Relaxed crystal structures

Li4In (R-3m), relaxed in r2SCAN:
{"group": "R-3m", "cell": {"a": 4.732, "c": 14.301}, "sites": [["In", "3a", 0, 0, 0], ["Li", "6c", 0, 0, 0.2052], ["Li", "6c", 0, 0, 0.3954]]}

Li5In (C2/m), relaxed in r2SCAN:
{"group": "C2/m", "cell": {"a": 9.976, "b": 4.805, "c": 5.754, "beta": 126.53}, "sites": [["In", "2a", 0, 0, 0], ["Li", "2c", 0, 0, 0.5], ["Li", "4i", 0.3332, 0, 0.1186], ["Li", "4i", 0.3306, 0, 0.6296]]}

Li5In (P6/mmm), relaxed in r2SCAN:
{"group": "P6/mmm", "cell": {"a": 4.786, "c": 5.695}, "sites": [["In", "1a", 0, 0, 0], ["Li", "1b", 0, 0, 0.5], ["Li", "4h", "1/3", "2/3", 0.2288]]}

Li4In (I4/m), relaxed in r2SCAN:
{"group": "I4/m", "cell": {"a": 6.606, "c": 4.297}, "sites": [["In", "2a", 0, 0, 0], ["Li", "8h", 0.2104, 0.3958, 0]]}

Li4In (C2/m), relaxed in r2SCAN:
{"group": "C2/m", "cell": {"a": 13.925, "b": 4.792, "c": 5.765, "beta": 105.83}, "sites": [["In", "4i", 0.1078, 0, 0.1616], ["Li", "4i", 0.0907, 0, 0.6591], ["Li", "4i", 0.3063, 0, 0.4948], ["Li", "4i", 0.2939, 0, 0.9718], ["Li", "4i", 0.4981, 0, 0.2251]]}
